Relaxed point defects in LiTi2Cu3O6 (C2/m)

Each is one defect in a periodic cell, named by the atoms that it adds and removes. Nearby atoms may have rearranged, and its site needn't be the most stable one. Unless it was free, the lattice is the bulk crystal's, which may come from another functional.

Li in place of one O atom (Cu24Li9O47Ti16, charge +1), loosely relaxed in r2SCAN:
96
Lattice="10.3663 0 -0.0067 -1.7298 8.9537 5.7123 -1.7298 -8.9537 5.7123" pbc="T T T"
Li 5.188 -0.001 0.022
O 4.319 -1.599 1.034
Li 0.089 0.001 1.017
O 7.069 0 1.038
O 4.319 1.596 1.035
O 9.443 -1.594 1.061
O 9.441 1.595 1.061
Cu 1.979 -0.002 2.668
Cu 9.49 -4.499 2.867
Cu 6.97 -2.99 2.866
Cu 1.751 -2.759 2.861
Cu -0.876 -1.571 2.899
Cu 4.232 -1.415 2.856
Cu 6.965 -0.001 2.864
Cu 4.232 1.416 2.857
Cu 9.486 1.57 2.893
Cu 1.754 2.761 2.861
Cu 6.972 2.988 2.869
Cu 9.49 4.496 2.87
O -0.782 -7.406 4.731
O 4.384 -7.354 4.694
O 6.995 -6.083 4.676
O 1.81 -6.047 4.704
O -0.973 -4.494 4.695
O 4.218 -4.474 4.679
O 1.801 -2.871 4.686
O 6.993 -2.895 4.689
O -0.794 -1.58 4.716
O 4.397 -1.575 4.674
O 1.603 -0.001 4.665
O 6.827 -0.002 4.687
O -0.794 1.577 4.715
O 4.397 1.575 4.676
O 1.801 2.87 4.686
O 6.995 2.894 4.692
O -0.974 4.49 4.698
O 4.219 4.469 4.678
O 1.81 6.043 4.701
O 6.996 6.082 4.676
O -0.779 7.402 4.727
O 4.385 7.351 4.694
Ti 6.031 -7.454 5.688
Ti 0.92 -7.372 5.723
Li 6.072 -4.45 5.701
Li 0.885 -4.435 5.722
Ti -1.683 -2.969 5.71
Ti 3.487 -2.957 5.667
Ti 0.91 -1.464 5.733
Ti 6.083 -1.495 5.726
Li 3.476 -0.001 5.695
Ti 0.909 1.463 5.723
Ti 6.085 1.492 5.719
Ti -1.679 2.965 5.719
Ti 3.486 2.956 5.676
Li 0.886 4.432 5.723
Li 6.072 4.449 5.701
Ti 0.921 7.367 5.727
Ti 6.032 7.454 5.694
Ti -1.743 -5.942 5.765
Ti 3.501 -5.929 5.789
Li -1.705 -0.001 5.759
Ti -1.74 5.944 5.76
Ti 3.5 5.925 5.783
O 5.143 -2.885 6.737
O 5.303 -0.001 6.723
O 5.144 2.881 6.737
O -0.051 -6.055 6.754
O 5.166 -6.045 6.755
O 2.736 -4.457 6.757
O 7.904 -4.481 6.763
O -0.033 -2.896 6.757
O 2.563 -1.581 6.754
O 7.737 -1.606 6.764
O 0.152 -0.001 6.808
O 2.562 1.578 6.753
O 7.736 1.603 6.766
O -0.031 2.894 6.76
O 2.735 4.457 6.759
O 7.904 4.482 6.76
O 5.165 6.042 6.752
O -0.051 6.053 6.756
Cu 4.901 0 8.494
Cu 2.619 -4.425 8.576
Cu 5.195 -2.969 8.562
Cu 0.034 -2.945 8.581
Cu -2.436 -1.684 8.585
Cu 2.619 -1.552 8.579
Cu -0.068 -0.001 8.639
Cu 2.617 1.549 8.578
Cu -2.44 1.682 8.587
Cu 0.036 2.94 8.584
Cu 5.198 2.967 8.563
Cu 2.617 4.423 8.577
Li 6.869 -0.002 10.083
O 5.019 -0.001 10.333
O -0.197 -0.002 10.498

Li in place of one O atom (Cu24Li9O47Ti16, charge +3), loosely relaxed in r2SCAN:
96
Lattice="10.3663 0 -0.0067 -1.7298 8.9537 5.7123 -1.7298 -8.9537 5.7123" pbc="T T T"
O 9.382 -1.539 1.03
O 6.965 0.018 0.991
O 9.401 1.518 0.996
Cu 4.373 -1.724 2.735
Cu 4.375 1.742 2.722
Cu 1.851 -3.14 2.814
Cu 9.133 -1.588 2.847
Li 1.098 -0.713 2.755
Cu 6.908 0.009 2.819
Cu 9.335 1.545 2.818
Cu 1.813 2.955 2.785
Cu 6.923 2.975 2.845
Cu 6.865 -3.009 2.859
Cu 9.493 4.501 2.865
Cu 3.336 0.023 4.127
O 1.455 -0.057 4.489
O 1.806 -5.894 4.554
O 1.772 -2.878 4.634
O -0.85 -1.607 4.642
O 4.406 -1.62 4.585
O 6.777 -0.017 4.641
O -0.855 1.605 4.637
O 4.416 1.639 4.572
O 1.82 2.832 4.605
O 1.758 5.88 4.589
O 6.975 -6.084 4.66
O -1.016 -4.551 4.675
O 4.202 -4.492 4.671
O 6.92 -2.929 4.678
O 6.986 2.93 4.666
O -0.98 4.549 4.7
O 4.179 4.463 4.668
O 6.952 6.097 4.676
O 4.326 7.319 4.675
Ti 0.916 -7.238 5.369
Ti 0.922 7.261 5.422
Ti 0.843 1.454 5.536
Ti 5.992 -7.462 5.58
Ti 3.441 -2.973 5.598
Ti 8.622 -3.031 5.577
Ti 6.099 1.5 5.613
Li 0.887 4.335 5.573
Li 6.041 -4.469 5.693
Li 0.851 -4.411 5.675
Ti 0.816 -1.512 5.747
Li 8.632 -0.008 5.691
Ti -1.706 3.013 5.744
Ti 3.458 2.952 5.746
Li 6.049 4.466 5.658
Ti 3.506 5.91 5.742
Ti 8.579 6.005 5.706
Ti 5.985 7.486 5.721
Ti 8.585 -6.008 5.821
Ti 3.501 -5.916 5.83
Ti 6.075 -1.505 5.782
O 2.427 -7.344 6.623
O -0.018 2.893 6.646
O 2.435 7.333 6.635
O -0.03 -6.171 6.683
O 5.146 -6.049 6.735
O 2.681 -4.444 6.726
O -0.082 -2.929 6.673
O 5.072 -2.854 6.731
O 2.489 -1.623 6.737
O 7.727 -1.617 6.715
O 0.124 0.002 6.71
Li 3.463 -0.023 6.676
O 5.346 0.022 6.736
O 2.483 1.576 6.719
O 7.72 1.611 6.718
O 5.113 2.851 6.714
O 2.673 4.439 6.728
O 5.11 6.024 6.748
O 7.897 -4.498 6.756
O 7.918 4.517 6.759
O -0.117 6.38 6.79
Cu 0.079 3.043 8.449
Cu -0.01 -3.07 8.48
Cu 7.754 -1.488 8.539
Cu -0.098 0 8.541
Cu 7.737 1.484 8.546
Cu 5.205 2.917 8.542
Cu 2.539 -4.471 8.551
Cu 5.151 -2.91 8.559
Cu 2.499 -1.684 8.571
Cu 5.324 -0.001 8.557
Cu 2.48 1.65 8.555
Cu 2.53 4.448 8.553
Cu 7.725 4.457 8.565
O 4.99 -0.02 10.339
O -2.583 -1.51 10.382
O -0.227 -0.002 10.404
O -2.579 1.516 10.39
O 2.589 1.63 10.373
Li 6.737 0.014 11.151
Li 1.658 0.002 11.415

Li in place of one O atom (Cu24Li9O47Ti16, charge +2, atomic moments summing to 0.6 μB), loosely relaxed in r2SCAN:
96
Lattice="10.3663 0 -0.0067 -1.7298 8.9537 5.7123 -1.7298 -8.9537 5.7123" pbc="T T T"
Li 5.17 -0.001 0.038
O 7.067 0 1.036
O 9.44 -1.572 1.062
Li 0.091 0.001 1.052
O 9.437 1.572 1.063
Cu 4.237 -1.444 2.829
Cu 4.235 1.442 2.83
Cu -0.87 -4.486 2.88
Cu 4.345 -4.53 2.887
Cu 6.978 -3.001 2.881
Cu 1.755 -2.734 2.855
Cu 9.469 -1.589 2.895
Cu 2.044 -0.002 2.882
Cu 6.97 -0.001 2.863
Cu 9.463 1.589 2.896
Cu 1.756 2.735 2.856
Cu 6.977 3 2.882
Cu -0.869 4.485 2.88
Cu 4.349 4.527 2.887
O 4.363 -7.337 4.72
O 7.007 -6.093 4.685
O 1.822 -5.934 4.664
O -0.963 -4.52 4.702
O 4.22 -4.492 4.707
O 6.985 -2.913 4.695
O 1.806 -2.842 4.683
O -0.784 -1.577 4.714
O 4.406 -1.583 4.653
O 1.617 -0.002 4.738
O 6.822 -0.002 4.685
O -0.786 1.577 4.714
O 4.404 1.582 4.654
O 1.807 2.842 4.683
O 6.987 2.911 4.696
O -0.964 4.516 4.702
O 4.221 4.487 4.707
O 1.822 5.931 4.662
O 7.007 6.092 4.684
O 4.366 7.334 4.72
Ti 0.95 -7.281 5.536
Ti 0.953 7.277 5.539
Ti 3.488 -2.948 5.645
Ti 6.024 -7.464 5.668
Li 0.89 -4.397 5.729
Li 6.077 -4.447 5.713
Ti -1.683 -2.974 5.655
Ti 6.086 -1.495 5.739
Li -1.708 -0.001 5.746
Li 3.484 -0.001 5.712
Ti 6.087 1.492 5.725
Ti 3.49 2.945 5.658
Ti -1.68 2.973 5.67
Li 0.89 4.395 5.731
Li 6.078 4.445 5.713
Ti 6.026 7.463 5.675
Ti -1.75 -5.952 5.803
Ti 0.904 -1.472 5.787
Ti 0.904 1.47 5.773
Ti -1.749 5.951 5.796
Ti 3.528 -5.905 5.872
Ti 3.531 5.903 5.866
O 2.511 -7.349 6.714
O -0.036 -6.144 6.744
O -0.037 -2.914 6.744
O 5.135 -2.872 6.741
O 7.746 -1.618 6.744
O 5.296 0 6.715
O 7.744 1.617 6.746
O -0.036 2.912 6.746
O 5.137 2.869 6.741
O -0.036 6.142 6.743
O 2.512 7.346 6.713
O 5.185 -6.043 6.775
O 7.919 -4.487 6.769
O 2.724 -4.44 6.778
O 2.568 -1.598 6.775
O 0.124 0 6.818
O 2.566 1.595 6.775
O 2.725 4.44 6.778
O 7.919 4.489 6.769
O 5.186 6.04 6.775
Cu 4.846 0.001 8.475
Cu 0.038 -2.996 8.554
Cu 5.19 -2.947 8.568
Cu -2.418 -1.7 8.559
Cu 2.622 -1.576 8.602
Cu -0.098 0 8.634
Cu 2.618 1.573 8.601
Cu -2.422 1.697 8.561
Cu 5.194 2.943 8.568
Cu 0.041 2.992 8.556
Li 6.841 -0.003 10.039
O 4.995 -0.001 10.316
O -2.522 -1.541 10.404
O -2.524 1.536 10.407
O -0.188 -0.002 10.484

Cu in place of one O atom (Cu25Li8O47Ti16, charge +1), loosely relaxed in r2SCAN:
96
Lattice="10.3663 0 -0.0067 -1.7298 8.9537 5.7123 -1.7298 -8.9537 5.7123" pbc="T T T"
Li 5.157 -0.015 0.026
O 4.25 -1.611 1.029
O 9.462 -1.551 1.028
O 7.052 -0.04 1.044
O 4.287 1.582 1.04
O 9.469 1.562 1.023
Cu 0.464 -0.025 1.408
Cu 6.968 -2.978 2.86
Cu 1.76 -2.799 2.86
Cu 9.441 -1.594 2.877
Cu 4.247 -1.523 2.855
Cu 6.943 -0.013 2.862
Cu 2.159 0.07 2.865
Cu 4.312 1.493 2.855
Cu -0.869 1.574 2.88
Cu 1.694 2.77 2.862
Cu 6.906 2.929 2.863
Cu -0.867 4.458 2.86
Cu 4.327 4.485 2.865
O 1.757 -6.083 4.707
O 6.943 -6.091 4.678
O -0.984 -4.459 4.678
O 4.201 -4.472 4.681
O 1.812 -2.884 4.688
O 6.989 -2.919 4.68
O -0.817 -1.599 4.706
O 4.355 -1.61 4.674
O 1.644 0.008 4.735
O 6.801 0.009 4.675
O -0.777 1.552 4.704
O 4.395 1.568 4.675
O 1.768 2.842 4.692
O 6.956 2.874 4.685
O -0.977 4.484 4.683
O 4.2 4.487 4.686
O 1.808 5.994 4.679
O 6.99 6.058 4.68
O 4.342 7.343 4.709
Ti 3.47 -5.962 5.599
Ti 8.617 -5.938 5.583
Ti 0.88 -1.478 5.61
Ti 6.044 -1.509 5.57
Ti 8.655 2.95 5.588
Ti 3.447 2.954 5.592
Ti 0.898 7.332 5.591
Ti 6.031 7.458 5.588
Li 6.045 -4.47 5.721
Li 0.866 -4.448 5.706
Li -1.734 -0.016 5.729
Li 3.458 -0.015 5.744
Li 0.869 4.406 5.731
Li 6.057 4.444 5.696
Ti 6.03 -7.465 5.839
Ti -1.714 -2.972 5.848
Ti 3.451 -2.981 5.845
Ti 6.05 1.482 5.828
Ti -1.744 5.923 5.826
Ti 0.869 -7.401 5.883
Ti 0.88 1.457 5.869
Ti 3.497 5.922 5.872
O 7.887 -4.511 6.743
O -0.032 -2.904 6.749
O 5.149 -2.887 6.738
O 7.702 -1.584 6.732
O 5.284 -0.032 6.715
O 7.74 1.588 6.737
O 5.113 2.885 6.74
O 7.888 4.448 6.746
O 5.176 6.047 6.749
O -0.047 6.055 6.746
O 5.114 -6.059 6.751
O -0.094 -6.024 6.75
O 2.717 -4.509 6.755
O 2.529 -1.594 6.776
O 0.122 -0.034 6.814
O 2.567 1.593 6.772
O -0.075 2.886 6.764
O 2.709 4.435 6.759
Cu -2.525 -1.649 8.548
Cu 4.975 -0.02 8.5
Cu 0.035 -2.955 8.567
Cu 5.2 -2.939 8.563
Cu 2.578 -1.556 8.596
Cu -0.111 -0.019 8.646
Cu 2.624 1.531 8.592
Cu -2.473 1.629 8.556
Cu -0.03 2.906 8.588
Cu 5.148 2.94 8.565
Cu 2.6 4.452 8.578
Cu 7.757 4.471 8.564
O 4.985 0.014 10.327
O -2.532 -1.629 10.377
Li 6.864 0 10.415
O -2.495 1.597 10.39
O 2.644 1.555 10.416
O -0.244 0.001 10.504

Cu in place of one O atom (Cu25Li8O47Ti16, charge +3), loosely relaxed in r2SCAN:
96
Lattice="10.3663 0 -0.0067 -1.7298 8.9537 5.7123 -1.7298 -8.9537 5.7123" pbc="T T T"
Li 10.277 -0.001 0.053
O 9.392 -1.555 1.029
O 1.924 0.071 1.013
O 4.089 -1.713 1.119
O 7.158 0.089 1.125
Cu 5.452 -0.527 1.374
Cu 9.435 -1.498 2.845
Cu 1.85 0.082 2.836
Cu 1.673 2.928 2.819
Cu 6.857 2.977 2.848
Cu 9.469 -4.453 2.889
Cu 1.705 -2.964 2.887
Cu 6.906 -2.904 2.854
Cu -0.857 1.583 2.864
Cu 9.477 4.543 2.901
Cu 4.03 -1.715 2.969
Cu 7.157 0.183 2.97
Cu 4.384 0.73 3.052
O 4.292 -4.334 4.61
O 1.613 0.038 4.646
O 1.756 2.897 4.641
O 4.198 4.514 4.627
O 6.949 -5.982 4.704
O -1.004 -4.458 4.715
O 1.816 -2.896 4.705
O 6.982 -2.834 4.681
O -0.835 -1.55 4.665
O 6.82 0.051 4.744
O -0.797 1.621 4.678
O 4.42 1.63 4.665
O 6.952 2.913 4.676
O -1.001 4.54 4.722
O 6.944 6.045 4.701
O 1.756 6.095 4.654
O -0.884 7.399 4.724
O 1.845 -6.167 4.767
O 4.342 -1.554 4.757
Ti 0.62 -7.47 5.516
Ti 3.591 -5.756 5.472
Ti 0.867 -1.452 5.563
Ti 3.435 2.953 5.559
Ti 8.624 2.997 5.61
Ti 0.776 7.446 5.608
Ti 6.075 7.442 5.59
Ti 6.08 -7.385 5.718
Li 6.086 -4.355 5.713
Ti 6.071 -1.439 5.661
Li -1.732 0.05 5.74
Li 0.842 4.473 5.715
Li 6.033 4.475 5.735
Ti 3.425 5.891 5.69
Ti 8.582 -5.836 5.792
Li 0.873 -4.452 5.754
Ti -1.707 -2.899 5.77
Li 3.455 0.035 5.805
Ti 0.84 1.526 5.801
Ti 6.034 1.558 5.846
Ti 3.457 -2.871 5.896
Ti -1.762 5.945 5.879
O 7.71 -7.318 6.748
O -0.038 -6.094 6.702
O 5.027 -6.066 6.727
O 2.752 -4.524 6.705
O -0.042 -2.845 6.719
O 0.102 0.003 6.701
O 2.551 1.619 6.703
O 7.739 1.633 6.738
O 5.093 2.954 6.748
O 2.691 4.461 6.686
O 5.051 6.161 6.741
O 7.866 -4.415 6.794
O 5.152 -2.875 6.77
O 7.709 -1.559 6.773
O 2.501 -1.515 6.759
O 5.296 0.031 6.765
O -0.071 2.904 6.774
O 7.86 4.468 6.783
O -0.084 6.098 6.774
Cu 2.664 -4.416 8.524
Cu -0.012 -2.887 8.54
Cu -0.199 0 8.489
Cu 7.73 1.544 8.541
Cu 2.679 1.714 8.509
Cu 2.611 4.499 8.503
Cu 5.174 -2.971 8.587
Cu 2.616 -1.641 8.56
Cu 7.729 -1.504 8.599
Cu 5.17 0.043 8.576
Cu 0.024 2.884 8.613
Cu 5.154 3.042 8.577
O -0.176 0.012 10.328
Li 1.688 0.067 10.319
O 2.668 1.645 10.342
O 2.609 -1.557 10.387
O 5.017 0.045 10.389
O -2.693 1.573 10.362

Cu in place of one O atom (Cu25Li8O47Ti16, charge -1), loosely relaxed in r2SCAN:
96
Lattice="10.3663 0 -0.0067 -1.7298 8.9537 5.7123 -1.7298 -8.9537 5.7123" pbc="T T T"
O 4.341 -1.559 1.038
O 9.474 -1.554 1.028
O 7.087 0 1.034
O 9.469 1.549 1.033
O 4.336 1.554 1.044
Cu 0.498 -0.002 1.351
Cu 6.936 -2.969 2.838
Cu 2.171 -0.01 2.842
Cu 6.947 2.979 2.838
Cu 1.739 -2.805 2.855
Cu 4.3 -1.491 2.855
Cu 9.471 -1.499 2.879
Cu 7.016 -0.003 2.856
Cu 4.287 1.486 2.861
Cu 9.462 1.494 2.883
Cu 1.752 2.816 2.862
O -0.764 -7.323 4.68
O 1.791 -6.107 4.712
O 6.983 -6.065 4.665
O -0.983 -4.457 4.668
O 4.21 -4.486 4.66
O 1.795 -2.874 4.681
O 6.983 -2.877 4.663
O -0.789 -1.57 4.709
O 4.385 -1.593 4.673
O 1.645 -0.003 4.715
O 6.809 -0.004 4.67
O -0.795 1.574 4.712
O 4.376 1.591 4.677
O 1.804 2.875 4.686
O 6.986 2.882 4.663
O -0.986 4.447 4.664
O 4.21 4.475 4.663
O 1.783 6.099 4.708
O 6.978 6.063 4.662
O -0.76 7.326 4.678
Ti 3.444 5.974 5.641
Ti 6.046 -7.451 5.69
Ti -1.713 -5.967 5.727
Ti 3.441 -5.972 5.679
Li 0.869 -4.472 5.702
Li 6.057 -4.478 5.702
Ti -1.699 -2.989 5.715
Ti 3.456 -2.981 5.692
Ti 0.875 -1.462 5.738
Ti 6.063 -1.503 5.717
Li -1.724 0 5.748
Li 3.477 0 5.726
Ti 0.878 1.46 5.7
Ti 6.065 1.503 5.664
Ti 3.46 2.978 5.742
Li 0.873 4.473 5.701
Li 6.055 4.476 5.701
Ti -1.709 5.96 5.694
Ti 6.05 7.445 5.715
Ti -1.695 2.992 5.761
Ti 0.863 -7.493 5.894
Ti 0.866 7.493 5.909
O 5.148 -6.068 6.725
O 2.735 -4.482 6.741
O 7.872 -4.472 6.731
O 5.14 -2.897 6.727
O 7.722 -1.591 6.739
O 5.295 0.002 6.707
O 7.714 1.59 6.738
O 5.148 2.891 6.73
O 2.738 4.491 6.741
O 7.87 4.48 6.736
O 5.145 6.064 6.724
O -0.066 -5.99 6.757
O -0.054 -2.89 6.765
O 2.563 -1.603 6.752
O 0.142 0.003 6.81
O 2.557 1.595 6.759
O -0.047 2.889 6.768
O -0.072 5.988 6.751
Cu 7.724 -4.482 8.549
Cu 4.991 0.001 8.493
Cu 2.644 -4.465 8.561
Cu 5.187 -3.006 8.553
Cu -0.01 -2.878 8.594
Cu -2.44 -1.659 8.558
Cu 2.615 -1.51 8.567
Cu -0.073 0.004 8.648
Cu 2.598 1.5 8.574
Cu -2.452 1.663 8.56
Cu -0.004 2.863 8.597
Cu 5.198 2.997 8.555
Cu 2.651 4.468 8.561
Cu 7.726 4.479 8.553
O 5.025 -0.004 10.317
Li 6.92 -0.001 10.345
O 2.656 -1.562 10.387
O 2.65 1.56 10.394
O -0.212 -0.002 10.487
Li 1.732 -0.003 11.417

Cu in place of one O atom (Cu25Li8O47Ti16, charge +2, atomic moments summing to 0.7 μB), loosely relaxed in r2SCAN:
96
Lattice="10.3663 0 -0.0067 -1.7298 8.9537 5.7123 -1.7298 -8.9537 5.7123" pbc="T T T"
Li 5.155 -0.012 0.038
O 9.443 -1.574 1.041
O 7.052 -0.034 1.038
O 9.472 1.557 1.038
Cu 0.295 -0.024 1.587
Cu 4.244 -1.524 2.837
Cu 4.303 1.488 2.829
Cu 1.705 2.719 2.845
Cu 4.341 -4.506 2.873
Cu 9.492 -4.486 2.861
Cu 6.966 -3.001 2.872
Cu 1.75 -2.745 2.852
Cu 9.398 -1.688 2.893
Cu 2.174 0.037 2.925
Cu 6.942 -0.012 2.855
Cu 9.453 1.661 2.891
Cu 6.939 2.952 2.874
Cu 4.322 4.505 2.879
Cu 9.491 4.456 2.863
O 4.374 -7.367 4.716
O 6.964 -6.104 4.682
O 1.792 -5.982 4.664
O -0.973 -4.48 4.689
O 4.208 -4.475 4.691
O 1.816 -2.863 4.68
O 6.993 -2.929 4.689
O -0.821 -1.615 4.714
O 4.362 -1.605 4.66
O 1.628 0.01 4.747
O 6.802 0.007 4.667
O -0.788 1.559 4.712
O 4.394 1.566 4.654
O 1.773 2.821 4.677
O 6.949 2.89 4.69
O -0.98 4.498 4.69
O 4.199 4.486 4.699
O 1.81 5.935 4.662
O 6.989 6.063 4.677
O 4.333 7.331 4.719
Ti 0.92 7.272 5.521
Ti 0.94 -7.296 5.632
Ti 8.63 -5.94 5.618
Ti 0.873 -1.48 5.629
Ti 6.051 -1.503 5.574
Ti 3.446 2.94 5.589
Ti 8.645 2.953 5.591
Ti 6.016 7.444 5.591
Ti 3.542 -5.925 5.707
Li 6.067 -4.459 5.709
Li 0.875 -4.413 5.725
Li -1.733 -0.01 5.72
Li 0.87 4.385 5.726
Li 6.053 4.434 5.708
Ti 6.043 -7.493 5.786
Ti -1.716 -2.973 5.847
Ti 3.455 -2.957 5.824
Li 3.461 -0.01 5.752
Ti 6.046 1.481 5.819
Ti -1.749 5.925 5.818
Ti 0.872 1.459 5.876
Ti 3.506 5.896 5.892
O 2.517 -7.365 6.72
O -0.064 -6.109 6.732
O -0.025 -2.915 6.744
O 5.147 -2.878 6.732
O 7.706 -1.588 6.735
O 5.286 -0.033 6.708
O 7.737 1.588 6.727
O -0.068 2.906 6.742
O 5.106 2.871 6.739
O -0.042 6.101 6.739
O 2.485 7.338 6.724
O 5.15 -6.053 6.763
O 2.721 -4.485 6.77
O 7.904 -4.524 6.757
O 2.529 -1.593 6.78
O 0.106 -0.033 6.809
O 2.561 1.594 6.775
O 2.698 4.424 6.764
O 7.897 4.457 6.755
O 5.175 6.039 6.762
Cu 4.992 -0.02 8.496
Cu -2.495 1.594 8.541
Cu 0.043 -2.973 8.555
Cu 5.197 -2.934 8.558
Cu -2.527 -1.623 8.551
Cu 2.576 -1.562 8.603
Cu -0.114 -0.029 8.633
Cu 2.633 1.544 8.598
Cu 5.148 2.919 8.566
Cu -0.013 2.962 8.554
O 4.983 0.004 10.324
O -2.534 -1.608 10.381
O -2.512 1.57 10.373
O -0.228 -0.01 10.493
Li 6.853 -0.012 10.491

Ti in place of one O atom (Cu24Li8O47Ti17, charge +2), loosely relaxed in r2SCAN:
96
Lattice="10.3663 0 -0.0067 -1.7298 8.9537 5.7123 -1.7298 -8.9537 5.7123" pbc="T T T"
Li 10.358 0.005 0.012
Ti 5.117 0.099 0.484
O 9.392 -1.582 1.039
O 4.252 -1.549 1.056
O 1.853 -0.026 1.077
O 6.988 0.016 1.057
O 9.429 1.574 1.051
Cu 4.378 1.404 2.654
Cu -0.864 -4.471 2.889
Cu 1.676 -2.968 2.878
Cu 6.915 -2.928 2.853
Cu 9.484 -1.52 2.868
Cu 4.329 -1.18 2.897
Cu 1.83 0.056 2.925
Cu 6.719 0.056 2.889
Cu -0.836 1.513 2.891
Cu 1.759 2.911 2.922
Cu 6.825 2.906 2.858
Cu 4.313 4.396 2.865
Cu 9.474 4.489 2.879
O 4.377 1.624 4.645
O -0.771 -7.368 4.727
O 6.964 -6.056 4.686
O -0.998 -4.482 4.706
O 4.162 -4.532 4.681
O 1.75 -2.883 4.697
O 6.958 -2.875 4.681
O -0.81 -1.573 4.703
O 4.352 -1.585 4.698
O 6.761 0.003 4.714
O -0.794 1.583 4.722
O 1.748 2.882 4.743
O 6.954 2.878 4.687
O -1.009 4.491 4.711
O 4.199 4.497 4.68
O 6.962 6.04 4.675
O 1.777 6.072 4.692
O 1.771 -6.092 4.787
O 1.599 0.018 4.76
Ti 3.445 -2.965 5.646
Ti 3.464 2.92 5.64
Ti 6.087 7.404 5.64
Ti 6.112 -7.423 5.715
Li 6.036 -4.455 5.727
Li 0.852 -4.445 5.74
Ti 8.632 -2.944 5.699
Ti 6.035 -1.5 5.744
Li 8.61 0.005 5.694
Ti 6.022 1.492 5.743
Ti 8.624 2.941 5.677
Li 0.851 4.45 5.73
Ti 0.785 7.435 5.667
Ti -1.724 -5.915 5.765
Ti 3.412 -5.926 5.828
Ti 0.863 -1.476 5.77
Li 3.432 -0.016 5.788
Li 6.035 4.443 5.764
Ti -1.739 5.912 5.823
Ti 3.435 5.876 5.751
Ti 0.815 -7.424 5.859
Ti 0.854 1.497 5.86
O 5.134 -6.073 6.738
O 5.106 -2.917 6.736
O 5.108 6.094 6.733
O -0.077 -6.023 6.819
O 2.664 -4.47 6.77
O 7.884 -4.475 6.769
O -0.091 -2.878 6.767
O 2.531 -1.645 6.781
O 7.696 -1.589 6.768
O 0.102 -0.006 6.842
O 5.263 0.001 6.76
O 2.551 1.634 6.813
O 7.693 1.607 6.775
O -0.104 2.884 6.819
O 5.097 2.905 6.754
O 2.691 4.51 6.767
O 7.866 4.471 6.775
O -0.049 6.069 6.764
Cu 5.191 -3.001 8.558
Cu -0.033 -2.934 8.585
Cu 2.79 -1.885 8.589
Cu 7.741 -1.516 8.589
Cu -0.509 0.011 8.607
Cu 5.129 0.004 8.572
Cu -2.595 1.55 8.61
Cu 2.781 1.853 8.637
Cu 5.171 2.99 8.573
Cu 2.563 4.45 8.581
Cu -0.044 2.944 8.661
Li 1.672 -0.031 9.461
O -2.575 -1.567 10.421
O 2.565 -1.463 10.43
O 5.041 0.005 10.39
O 0.024 0.017 10.488
O 2.53 1.434 10.486

Ti in place of one O atom (Cu24Li8O47Ti17, charge +4), loosely relaxed in r2SCAN:
96
Lattice="10.3663 0 -0.0067 -1.7298 8.9537 5.7123 -1.7298 -8.9537 5.7123" pbc="T T T"
Li 10.327 -0.008 0.077
Ti 5.172 0.048 0.431
O 9.398 -1.566 1.031
O 4.325 -1.509 1.076
O 1.854 0.003 1.069
O 6.953 -0.006 1.06
O 9.395 1.59 1.059
Cu 4.387 1.427 2.567
Cu 6.931 -2.92 2.837
Cu 6.861 2.938 2.828
Cu 4.354 4.393 2.843
Cu 9.475 -4.462 2.896
Cu 1.705 -2.895 2.913
Cu -0.866 -1.49 2.868
Cu 4.307 -1.282 2.908
Cu 1.789 0.045 2.922
Cu 6.804 0.061 2.885
Cu -0.854 1.513 2.898
Cu 1.727 2.913 2.908
Cu -0.878 4.52 2.909
O 4.222 -4.449 4.65
O 4.381 1.631 4.574
O 6.958 -6.037 4.674
O -1.007 -4.484 4.721
O 1.772 -2.864 4.732
O 6.969 -2.844 4.669
O -0.795 -1.543 4.699
O 4.351 -1.544 4.714
O 6.782 0.015 4.699
O -0.785 1.588 4.726
O 1.754 2.888 4.729
O 6.98 2.896 4.659
O -0.982 4.515 4.734
O 4.212 4.499 4.652
O 6.997 6.028 4.673
O 1.789 6.119 4.708
O 1.79 -6.123 4.801
O 1.597 0.023 4.762
Ti 3.468 2.908 5.614
Ti 6.112 7.382 5.613
Ti 0.687 -7.429 5.727
Ti 6.124 -7.395 5.685
Ti 3.483 -5.798 5.678
Li 6.052 -4.396 5.715
Ti 3.443 -2.869 5.716
Ti 8.644 -2.904 5.662
Li 8.62 0.032 5.713
Ti 6.037 1.519 5.698
Ti 8.645 2.95 5.673
Ti 3.464 5.859 5.713
Ti 0.766 7.43 5.684
Ti 8.596 -5.849 5.82
Li 0.86 -4.429 5.77
Ti 0.854 -1.455 5.791
Ti 6.06 -1.461 5.759
Li 3.458 0.028 5.753
Li 6.053 4.442 5.754
Li 0.868 4.451 5.751
Ti 0.866 1.504 5.851
Ti -1.73 5.902 5.855
O 5.122 -6.061 6.701
O 2.706 -4.487 6.746
O 5.127 -2.89 6.739
O 5.1 2.902 6.723
O 2.705 4.518 6.738
O 5.127 6.09 6.711
O -0.077 -6.059 6.797
O 7.863 -4.438 6.788
O -0.096 -2.863 6.773
O 2.541 -1.6 6.816
O 7.711 -1.572 6.766
O 5.288 0.032 6.752
O 7.686 1.625 6.756
O 2.566 1.656 6.81
O -0.095 2.886 6.824
O 7.878 4.478 6.793
O -0.031 6.103 6.798
O 0.127 0.01 6.875
Cu 2.606 4.495 8.55
Cu 5.24 -3.006 8.557
Cu -0.052 -2.914 8.595
Cu 2.89 -1.937 8.603
Cu 7.762 -1.508 8.59
Cu 5.141 0.023 8.568
Cu -0.542 0.103 8.63
Cu 7.712 1.555 8.581
Cu 2.734 1.889 8.643
Cu 5.174 2.991 8.551
Cu -0.017 2.885 8.661
Li 1.669 -0.094 9.344
O -2.543 -1.549 10.423
O 2.575 -1.451 10.414
O 5.015 0.019 10.39
O -2.579 1.574 10.419
O 0.069 0.051 10.524
O 2.484 1.417 10.495
